Relaxed structures: I4/mmm In(101) on Pm-3m RbMnF3(111)

6 cells of In(101) on 2 of RbMnF3(111), with [1-3-1] along [1-10]; the film is strained by +3.7% and +3.0% in the plane and −5.8% along its normal. The learned potential PET-MAD placed the film on the substrate, for up to three pairs of terminations. DFT then relaxed up to 6 Å on each side of the interface, with the rest of the substrate held and the rest of the film rigid, and the same atoms of each slab alone.

The interface (48 F, 30 In, 16 Mn and 16 Rb atoms), relaxed in r2SCAN+rVV10:
110
Lattice="-2.9699 5.144 0 -8.9097 -5.144 0 0 0 44.8" pbc="T T F"
Rb -5.96 -0.015 7.3
Rb -2.988 5.132 7.3
F -7.213 -2.533 7.465
F -8.765 0.173 7.457
F -2.83 0.165 7.459
F -4.229 2.615 7.461
Mn -6.054 -3.495 8.631
Mn -3.08 1.646 8.63
Rb -8.848 -1.678 9.581
Rb -5.876 3.464 9.579
F -5.827 -1.702 9.669
F -7.356 0.95 9.668
F -1.417 0.952 9.667
F -2.858 3.442 9.673
F -10.439 0.829 9.777
F -4.501 0.829 9.776
Mn -5.946 -0.003 10.883
Mn -0.006 -0.004 10.884
F -8.908 -3.42 12.03
F -10.384 -0.86 12.03
F -7.423 -0.858 11.973
F -4.445 -0.86 12.028
F -1.485 -0.857 11.973
F -5.938 1.724 12.03
Rb -5.922 -3.419 12.06
Rb -2.952 1.725 12.059
Mn -8.91 -1.715 13.142
Mn -2.97 -1.715 13.142
F -7.425 -2.572 14.354
F -4.455 -2.572 14.354
F -8.91 0 14.354
Rb -5.94 0 14.354
F -2.97 0 14.354
Rb 0 0 14.354
F -4.455 2.572 14.354
F -1.485 2.572 14.354
Mn -5.94 -3.429 15.567
Mn -2.97 1.715 15.567
F -7.425 -4.287 16.779
Rb -8.91 -1.715 16.779
F -5.94 -1.715 16.779
Rb -2.97 -1.715 16.779
F -7.425 0.857 16.779
F -4.455 0.857 16.779
F -1.485 0.857 16.779
F -2.97 3.429 16.779
Mn -5.94 0 17.992
Mn 0 0 17.992
F -8.91 -3.429 19.204
Rb -5.94 -3.429 19.204
F -10.395 -0.857 19.204
F -7.425 -0.857 19.204
F -4.455 -0.857 19.204
F -1.485 -0.857 19.204
F -5.94 1.715 19.204
Rb -2.97 1.715 19.204
Mn -8.933 -1.716 20.427
Mn -2.993 -1.715 20.427
F -4.513 -2.583 21.59
Rb -5.968 0.005 21.594
Rb -0.029 0.005 21.594
F -1.543 2.56 21.59
F -7.467 -2.586 21.665
F -8.962 0.003 21.66
F -3.022 0.003 21.66
F -4.497 2.558 21.666
Mn -5.989 -3.427 22.908
Mn -3.019 1.717 22.909
Rb -8.984 -1.71 23.951
Rb -3.045 -1.71 23.952
F -5.891 -1.641 23.969
F -7.374 0.906 23.984
F -1.435 0.904 23.984
F -2.92 3.503 23.969
F -7.516 -4.282 24.133
F -4.545 0.862 24.133
Mn -6.027 -0.022 25.224
Mn -0.087 -0.023 25.224
F -7.558 -0.949 26.106
F -4.588 4.194 26.106
In -7.966 1.76 27.607
In -2.026 1.759 27.605
In -10.498 -0.217 27.703
In -4.557 -0.22 27.702
In -8.005 -2.296 27.853
In -5.033 2.845 27.852
In -5.857 -1.954 30.226
In -8.8 -0.279 30.213
In -2.861 -0.281 30.213
In -2.885 3.189 30.226
In -8.98 -3.867 30.279
In -6.009 1.278 30.279
In -6.805 -3.768 32.69
In -9.774 -2.054 32.69
In -3.835 -2.054 32.69
In -6.805 -0.339 32.69
In -0.865 -0.339 32.69
In -3.835 1.376 32.69
In -7.808 -2.06 35.189
In -10.778 -0.345 35.189
In -4.838 -0.345 35.189
In -7.808 1.37 35.189
In -1.868 1.37 35.189
In -4.838 3.084 35.189
In -8.822 -3.772 37.81
In -5.852 -2.058 37.81
In -8.822 -0.343 37.81
In -2.882 -0.343 37.81
In -5.852 1.372 37.81
In -2.882 3.086 37.81

The slab of Pm-3m RbMnF3(111) alone (48 F, 16 Mn and 16 Rb atoms), relaxed in r2SCAN+rVV10:
80
Lattice="-2.9699 5.144 0 -8.9097 -5.144 0 0 0 32" pbc="T T F"
Rb -5.96 -0.015 6.601
Rb -2.988 5.132 6.601
F -7.213 -2.533 6.766
F -8.765 0.173 6.758
F -2.83 0.165 6.76
F -4.229 2.615 6.762
Mn -6.054 -3.495 7.932
Mn -3.08 1.646 7.932
Rb -8.848 -1.678 8.882
Rb -5.876 3.464 8.881
F -5.827 -1.702 8.971
F -7.356 0.95 8.969
F -1.417 0.952 8.968
F -2.858 3.442 8.974
F -10.439 0.829 9.078
F -4.501 0.829 9.077
Mn -5.946 -0.003 10.184
Mn -0.006 -0.004 10.185
F -8.908 -3.42 11.331
F -10.384 -0.86 11.332
F -7.423 -0.858 11.274
F -4.445 -0.86 11.329
F -1.485 -0.857 11.275
F -5.938 1.724 11.331
Rb -5.922 -3.419 11.361
Rb -2.952 1.725 11.36
Mn -8.91 -1.715 12.443
Mn -2.97 -1.715 12.443
F -7.425 -2.572 13.656
F -4.455 -2.572 13.656
F -8.91 0 13.656
Rb -5.94 0 13.656
F -2.97 0 13.656
Rb 0 0 13.656
F -4.455 2.572 13.656
F -1.485 2.572 13.656
Mn -5.94 -3.429 14.868
Mn -2.97 1.715 14.868
F -7.425 -4.287 16.081
Rb -8.91 -1.715 16.081
F -5.94 -1.715 16.081
Rb -2.97 -1.715 16.081
F -7.425 0.857 16.081
F -4.455 0.857 16.081
F -1.485 0.857 16.081
F -2.97 3.429 16.081
Mn -5.94 0 17.293
Mn 0 0 17.293
F -8.91 -3.429 18.506
Rb -5.94 -3.429 18.506
F -10.395 -0.857 18.506
F -7.425 -0.857 18.506
F -4.455 -0.857 18.506
F -1.485 -0.857 18.506
F -5.94 1.715 18.506
Rb -2.97 1.715 18.506
Mn -8.915 -1.718 19.731
Mn -2.976 -1.718 19.731
F -4.498 -2.597 20.848
F -1.528 2.547 20.848
Rb -8.905 -5.141 20.852
Rb -5.935 0.003 20.852
F -7.455 -2.594 20.973
F -8.944 -0.015 20.973
F -3.005 -0.015 20.973
F -4.485 2.55 20.973
Mn -5.93 -3.424 22.16
Mn -2.96 1.72 22.16
F -5.81 -1.639 23.2
F -7.294 0.931 23.2
F -1.354 0.931 23.2
F -2.84 3.505 23.2
Rb -8.826 -1.666 23.442
Rb -2.886 -1.666 23.442
F -7.418 -4.284 23.503
F -4.449 0.861 23.503
Mn -5.957 -0.01 24.428
Mn -0.018 -0.01 24.428
F -7.226 -0.743 25.553
F -1.286 -0.742 25.553

The strained slab of I4/mmm In(101) alone (30 In atoms), relaxed in r2SCAN+rVV10:
30
Lattice="-2.9699 5.144 0 -8.9097 -5.144 0 0 0 24" pbc="T T F"
In -8.207 -2.053 6.984
In -11.177 -0.338 6.984
In -5.237 -0.338 6.984
In -8.207 1.376 6.984
In -2.267 1.376 6.984
In -5.237 3.091 6.984
In -9.2 -3.782 9.566
In -6.23 -2.067 9.566
In -9.2 -0.353 9.566
In -3.26 -0.353 9.566
In -6.23 1.362 9.566
In -3.26 3.077 9.566
In -7.236 -3.763 11.998
In -10.206 -2.049 11.998
In -4.266 -2.049 11.998
In -7.236 -0.334 11.998
In -1.296 -0.334 11.998
In -4.266 1.381 11.998
In -8.239 -2.055 14.497
In -11.209 -0.34 14.497
In -5.269 -0.34 14.497
In -8.239 1.374 14.497
In -2.3 1.374 14.497
In -5.269 3.089 14.497
In -9.253 -3.768 17.118
In -6.283 -2.053 17.118
In -9.253 -0.338 17.118
In -3.314 -0.338 17.118
In -6.284 1.377 17.118
In -3.314 3.091 17.118

The interface (48 F, 30 In, 16 Mn and 16 Rb atoms), relaxed in r2SCAN+rVV10:
110
Lattice="-2.9699 5.144 0 -8.9097 -5.144 0 0 0 44.8" pbc="T T F"
F -7.803 -1.082 6.54
F -4.835 4.065 6.54
Mn -8.842 -1.675 7.881
Mn -2.902 -1.675 7.881
F -10.343 -2.542 8.643
F -4.404 -2.542 8.644
Rb -6.028 -0.048 8.556
Rb -0.089 -0.048 8.557
F -7.461 -2.648 8.93
F -8.994 0.01 8.927
F -3.054 0.01 8.926
F -4.492 2.496 8.931
Mn -5.958 -3.439 9.977
Mn -2.988 1.705 9.977
F -5.913 -1.708 11.066
F -7.404 0.877 11.063
F -1.464 0.877 11.063
F -2.943 3.436 11.066
Rb -8.922 -1.721 11.203
Rb -2.983 -1.722 11.203
F -10.405 0.849 11.171
F -4.465 0.849 11.171
Mn -5.94 0 12.238
Mn 0 0 12.238
F -8.91 -3.429 13.451
Rb -5.94 -3.429 13.451
F -10.395 -0.857 13.451
F -7.425 -0.857 13.451
F -4.455 -0.857 13.451
F -1.485 -0.857 13.451
F -5.94 1.715 13.451
Rb -2.97 1.715 13.451
Mn -8.91 -1.715 14.663
Mn -2.97 -1.715 14.663
F -7.425 -2.572 15.875
F -4.455 -2.572 15.875
F -8.91 0 15.875
Rb -5.94 0 15.875
F -2.97 0 15.875
Rb 0 0 15.875
F -4.455 2.572 15.875
F -1.485 2.572 15.875
Mn -5.94 -3.429 17.088
Mn -2.97 1.715 17.088
F -7.425 -4.287 18.3
Rb -8.91 -1.715 18.3
F -5.94 -1.715 18.3
Rb -2.97 -1.715 18.3
F -7.425 0.857 18.3
F -4.455 0.857 18.3
F -1.485 0.857 18.3
F -2.97 3.429 18.3
Mn -5.94 0 19.513
Mn 0 0 19.513
F -8.904 -3.419 20.701
Rb -5.954 -3.437 20.707
F -10.379 -0.857 20.701
F -4.439 -0.857 20.7
F -5.934 1.725 20.702
Rb -2.984 1.707 20.707
F -7.411 -0.851 20.771
F -4.441 4.293 20.771
Mn -8.913 -1.718 21.933
Mn -5.943 3.426 21.932
F -4.489 -2.582 23.049
F -1.519 2.561 23.05
F -7.5 -2.674 23.2
F -9.032 -0.007 23.2
Rb -5.992 -0.034 23.212
F -3.092 -0.007 23.2
F -4.529 2.47 23.2
Rb -3.022 5.109 23.212
Mn -8.846 1.748 24.332
Mn -2.906 1.748 24.332
F -5.984 -1.761 25.44
F -7.453 0.854 25.429
F -1.513 0.854 25.429
F -3.014 3.382 25.44
Rb -8.92 -1.691 25.543
Rb -2.98 -1.692 25.543
In -6.264 -1.813 28.112
In -7.195 1.07 28.093
In -1.256 1.067 28.09
In -3.292 3.33 28.112
In -10.141 0.397 28.511
In -4.201 0.395 28.512
In -8.114 -3.16 30.859
In -5.035 -1.669 30.931
In -7.969 0.068 30.924
In -2.029 0.069 30.924
In -5.143 1.985 30.859
In -2.065 3.476 30.931
In -6.062 -3.298 33.363
In -9.031 -1.584 33.363
In -3.092 -1.584 33.363
In -6.062 0.131 33.363
In -0.122 0.131 33.363
In -3.092 1.846 33.363
In -7.04 -1.575 35.861
In -10.009 0.139 35.861
In -4.07 0.139 35.861
In -7.04 1.854 35.861
In -1.1 1.854 35.861
In -4.07 3.569 35.861
In -8.019 -3.268 38.482
In -5.049 -1.553 38.482
In -8.019 0.161 38.482
In -2.079 0.161 38.482
In -5.049 1.876 38.482
In -2.079 3.591 38.482

The slab of Pm-3m RbMnF3(111) alone (48 F, 16 Mn and 16 Rb atoms), relaxed in r2SCAN+rVV10:
80
Lattice="-2.9699 5.144 0 -8.9097 -5.144 0 0 0 32" pbc="T T F"
F -7.803 -1.082 6.59
F -4.835 4.065 6.59
Mn -8.842 -1.675 7.931
Mn -2.902 -1.675 7.931
Rb -6.028 -0.048 8.606
Rb -0.089 -0.048 8.607
F -10.343 -2.542 8.693
F -4.404 -2.542 8.694
F -7.461 -2.648 8.98
F -8.994 0.01 8.977
F -3.054 0.01 8.976
F -4.492 2.496 8.981
Mn -5.958 -3.439 10.027
Mn -2.988 1.705 10.027
F -5.913 -1.708 11.116
F -7.404 0.877 11.113
F -1.464 0.877 11.113
F -2.943 3.436 11.116
F -10.405 0.849 11.221
F -4.465 0.849 11.221
Rb -8.922 -1.721 11.252
Rb -2.983 -1.722 11.253
Mn -5.94 0 12.288
Mn 0 0 12.288
F -8.91 -3.429 13.501
Rb -5.94 -3.429 13.501
F -10.395 -0.857 13.501
F -7.425 -0.857 13.501
F -4.455 -0.857 13.501
F -1.485 -0.857 13.501
F -5.94 1.715 13.501
Rb -2.97 1.715 13.501
Mn -8.91 -1.715 14.713
Mn -2.97 -1.715 14.713
F -7.425 -2.572 15.925
F -4.455 -2.572 15.925
F -8.91 0 15.925
Rb -5.94 0 15.925
F -2.97 0 15.925
Rb 0 0 15.925
F -4.455 2.572 15.925
F -1.485 2.572 15.925
Mn -5.94 -3.429 17.138
Mn -2.97 1.715 17.138
F -7.425 -4.287 18.35
Rb -8.91 -1.715 18.35
F -5.94 -1.715 18.35
Rb -2.97 -1.715 18.35
F -7.425 0.857 18.35
F -4.455 0.857 18.35
F -1.485 0.857 18.35
F -2.97 3.429 18.35
Mn -5.94 0 19.563
Mn 0 0 19.563
F -8.907 -3.419 20.722
Rb -5.958 -3.441 20.722
F -10.387 -0.861 20.721
F -4.447 -0.861 20.721
F -5.937 1.725 20.722
Rb -2.988 1.703 20.722
F -7.417 -0.853 20.792
F -1.477 -0.853 20.792
Mn -8.913 -1.717 21.937
Mn -2.973 -1.717 21.937
F -7.445 2.555 23.049
F -1.505 2.555 23.049
F -7.51 -2.686 23.193
F -9.052 -0.021 23.189
Rb -6.016 -0.045 23.225
F -3.112 -0.021 23.189
Rb -0.077 -0.045 23.225
F -4.54 2.458 23.193
Mn -5.871 -3.39 24.308
Mn -2.901 1.754 24.308
F -6.037 -1.788 25.432
F -7.549 0.799 25.436
F -1.609 0.799 25.436
F -3.067 3.356 25.432
Rb -8.886 -1.704 25.576
Rb -5.916 3.44 25.576
